Relaxed surfaces of CuC4N4K3 (R3c)

Miller indices refer to the conventional cell with roughly a = 9.6 Å, c = 17.1 Å. A slab's termination, or an adsorbate's site, needn't be the most stable one. Unless it was free, the lattice is the bulk crystal's, which may come from another functional.

A (0001) slab (16 C, 4 Cu, 12 K and 16 N atoms), relaxed in r2SCAN+rVV10 with the first 24 atoms held:
48
Lattice="9.4904 0 0 -4.7452 8.219 0 0 0 25.2708" pbc="T T F"
K 6.934 0.366 10.606
K 1.595 2.031 10.606
N -1.266 2.82 10.611
N 2.936 5.713 10.611
K 5.706 5.822 10.606
N -1.67 7.905 10.611
C 4.745 2.74 10.667
C -0.836 3.866 10.913
C 1.815 5.561 10.913
C -0.979 7.01 10.913
Cu 0 5.479 11.544
N 4.745 2.74 11.838
N 6.554 0.233 13.437
K 3.784 0.343 13.432
N 1.67 2.426 13.437
K 7.302 3.106 13.432
K 3.15 4.77 13.432
N 6.011 5.56 13.437
C 0 5.479 13.493
C 7.675 0.082 13.739
C 0.979 1.531 13.739
C 5.582 6.606 13.739
Cu 0 0 14.37
N 0 5.479 14.665
K -1.088 2.738 7.817
N 1.782 3.088 7.784
N -2.962 5.132 7.784
K 2.918 5.908 7.817
K -1.83 7.793 7.817
N 1.18 8.218 7.784
C 0 0 8.028
C 5.529 1.066 8.063
C 2.904 2.897 8.063
C 5.803 4.255 8.063
Cu 4.745 2.74 8.692
N 0 0 9.199
C 0 0 16.297
K 0.968 2.862 16.418
N -1.73 3.113 16.409
N 2.914 5.164 16.409
K -2.751 5.95 16.418
K 1.783 7.626 16.418
N -1.184 8.161 16.409
C 3.952 1.038 16.496
Cu 4.745 2.74 16.54
C 6.616 2.904 16.496
C 3.668 4.277 16.496
N 0 0 17.465

A (11-20) slab (24 C, 6 Cu, 18 K and 24 N atoms), relaxed in r2SCAN+rVV10:
72
Lattice="7.8722 0 0 -3.5692 11.8026 0 0 0 29.7957" pbc="T T F"
C 1.243 1.391 7.926
N 2.04 2.224 8.102
Cu 7.826 0.033 8.257
C 6.153 0.764 8.698
C -2.972 10.146 8.744
K -0.256 11.327 8.835
N 5.267 1.388 9.132
K 3.133 7.543 9.337
N -2.44 9.253 9.285
N 1.134 5.496 9.697
C 5.118 5.532 9.84
K -0.336 3.072 10.021
K 3.462 3.134 10.328
N 1.314 9.378 10.533
N 5.678 4.984 10.708
C 1.551 5.533 10.79
K -0.904 7.576 10.935
N 1.368 1.145 11.276
C 0.948 10.163 11.322
K 3.815 10.791 11.621
C 2.338 0.61 11.656
Cu 0.363 11.641 12.421
C 5.332 1.2 12.51
C 3.549 7.208 12.549
N 4.358 8.055 12.491
N 6.17 2.011 12.617
Cu 2.175 5.835 12.592
C 2.794 4.256 13.486
K 5.702 4.842 13.481
C 0.594 6.525 13.45
N -0.39 7.057 13.796
N 3.185 3.371 14.146
K 0.882 1.674 14.171
C -0.033 11.139 14.239
N 3.772 10.885 14.421
K 1.835 8.812 14.781
K -2.101 8.812 15.014
N -0.164 10.885 15.374
K 4.818 1.674 15.624
N -0.751 3.371 15.65
C 3.903 11.139 15.557
N 3.546 7.057 15.999
C -1.142 4.256 16.31
K 1.766 4.842 16.315
C 4.53 6.525 16.345
N 2.234 2.011 17.178
Cu -1.761 5.835 17.203
C -0.387 7.208 17.247
C 1.396 1.2 17.285
N 0.422 8.055 17.305
Cu 4.299 11.641 17.375
C 6.275 0.61 18.14
K -0.121 10.791 18.175
N 5.304 1.145 18.519
C -2.988 10.163 18.473
K 3.033 7.576 18.861
C 5.487 5.533 19.006
N 1.742 4.984 19.088
N -2.622 9.378 19.263
K -0.474 3.134 19.468
K 3.6 3.072 19.774
C 1.182 5.532 19.956
N 5.07 5.496 20.098
K -0.803 7.543 20.458
N 1.496 9.253 20.511
N 1.331 1.388 20.664
K 3.68 11.327 20.961
C 2.217 0.764 21.097
C 0.964 10.146 21.051
Cu 3.89 0.033 21.538
N 5.976 2.224 21.693
C 5.179 1.391 21.87

A (10-10) slab (32 C, 8 Cu, 24 K and 32 N atoms), relaxed in r2SCAN+rVV10 with the first 30 atoms held:
96
Lattice="9.4904 0 0 0 16.9568 0 0 0 26.205" pbc="T T F"
K 7.302 7.469 10.886
K 2.189 15.948 10.886
C 8.654 4.95 11.646
C 0.836 13.429 11.646
C 5.724 2.124 12.051
C 3.766 10.603 12.051
K 3.15 7.469 12.55
K 6.341 15.948 12.55
N 6.415 1.822 12.946
N 3.075 10.3 12.946
N 0 0.223 13.259
C 1.815 4.95 13.341
Cu 0 5.581 13.259
C 0 7.53 13.259
N 6.011 7.474 13.34
N 0 8.702 13.259
C 7.675 13.429 13.341
Cu 0 14.059 13.259
C 0 16.009 13.259
N 3.479 15.953 13.34
N 2.936 4.648 13.493
N 6.554 13.126 13.493
K 2.556 1.817 13.626
K 5.706 4.643 13.602
K 6.934 10.295 13.626
K 3.784 13.122 13.602
C 5.582 7.777 14.386
C 3.909 16.255 14.386
C 8.512 4.95 14.79
C 0.979 13.429 14.79
N 6.501 7.058 7.644
N 2.99 15.537 7.644
C 7.448 7.728 7.787
C 2.042 16.207 7.787
N 0.384 3.306 7.945
K 7.381 4.437 7.9
N 9.107 11.785 7.945
K 2.11 12.916 7.9
N 6.276 1.861 8.027
C 0.411 2.139 7.969
N 3.214 10.339 8.027
C 9.079 10.617 7.969
Cu 0.516 0.264 8.254
K 3.978 7.721 8.342
Cu 8.974 8.743 8.254
K 5.512 16.199 8.342
C 5.661 2.206 8.96
C 3.83 10.684 8.96
C 0.825 7.896 9.285
C 8.666 16.374 9.285
K 1.683 4.668 9.977
N 1.648 7.482 10.009
K 7.808 13.146 9.977
N 7.842 15.96 10.009
Cu 4.731 2.797 10.545
C 4.716 4.743 10.543
N 4.682 5.915 10.516
Cu 4.76 11.275 10.545
C 4.774 13.221 10.543
N 4.808 14.393 10.516
N 8.226 4.676 10.591
N 1.264 13.155 10.591
C 2.934 2.117 10.652
C 6.556 10.595 10.652
N 1.828 1.779 10.841
N 7.662 10.258 10.841
K 8.509 1.882 10.85
K 0.982 10.36 10.85
K 7.921 1.697 15.152
K 1.569 10.176 15.152
N 7.842 4.565 15.667
N 1.649 13.044 15.667
Cu 4.687 8.263 16.033
Cu 4.803 16.741 16.033
N 4.804 2.901 16.137
C 2.834 7.68 16.087
N 4.686 11.38 16.137
C 6.657 16.159 16.087
C 4.78 1.728 16.163
N 1.121 2.044 16.206
N 1.71 7.387 16.241
K 8.32 7.616 16.24
C 4.71 10.206 16.163
N 8.37 10.523 16.206
N 7.781 15.865 16.241
K 1.171 16.095 16.24
K 2.495 4.612 16.386
K 6.995 13.09 16.386
C 0.489 2.352 17.145
C 9.002 10.831 17.145
C 5.599 7.237 17.425
C 3.892 15.715 17.425
K 6.771 3.864 18.006
K 2.72 12.342 18.006
N 6.205 6.493 18.094
N 3.286 14.972 18.094

A (10-11) slab (16 C, 4 Cu, 12 K and 16 N atoms), relaxed in r2SCAN+rVV10 with the first 23 atoms held:
48
Lattice="7.8722 0 0 -2.1515 7.5725 0 0 0 31.2301" pbc="T T F"
N 4.128 0.736 12.356
C 0.08 0.988 12.551
K 6.694 3.633 12.966
N 4.386 4.901 14.081
C 4.792 5.999 14.077
K 2.758 2.659 14.177
Cu 7.557 0.238 14.278
K 1.904 6.508 14.464
C 6.157 1.296 15.128
N 0.45 4.02 15.176
C 1.26 0.275 15.381
N 5.316 1.931 15.639
N 2.205 0.427 16.054
C 0.856 4.252 16.249
K 5.84 4.739 16.664
C 3.044 5.922 17.775
N 3.99 6.613 17.779
K -0.02 1.219 17.875
Cu 1.469 4.837 17.976
K 3.917 0.989 18.162
C 0.069 5.895 18.826
N 5.912 3.067 18.874
C 1.865 3.312 19.078
N 2.346 1.436 8.359
C 2.992 2.161 9.011
K 0.212 3.075 9.284
N 6.174 5.026 10.133
C 5.263 4.289 10.187
Cu 3.735 3.172 10.505
K 0.015 7.18 10.554
C 2.286 4.236 11.235
K 3.946 6.679 11.307
N 0.129 1.37 11.441
N 1.411 4.904 11.641
C 4.119 1.713 11.712
N -0.797 6.508 19.319
N 2.007 2.337 19.706
C 5.997 2.448 19.867
K 4.601 5.144 20.495
N 2.197 6.377 21.262
C 2.796 7.383 21.291
Cu 5.732 1.542 21.521
K 2.246 0.612 21.873
K 0.95 4.056 22.114
C 4.373 2.687 22.296
N 3.505 3.418 22.572
C 7.258 1.513 22.688
N 0.318 1.622 23.382
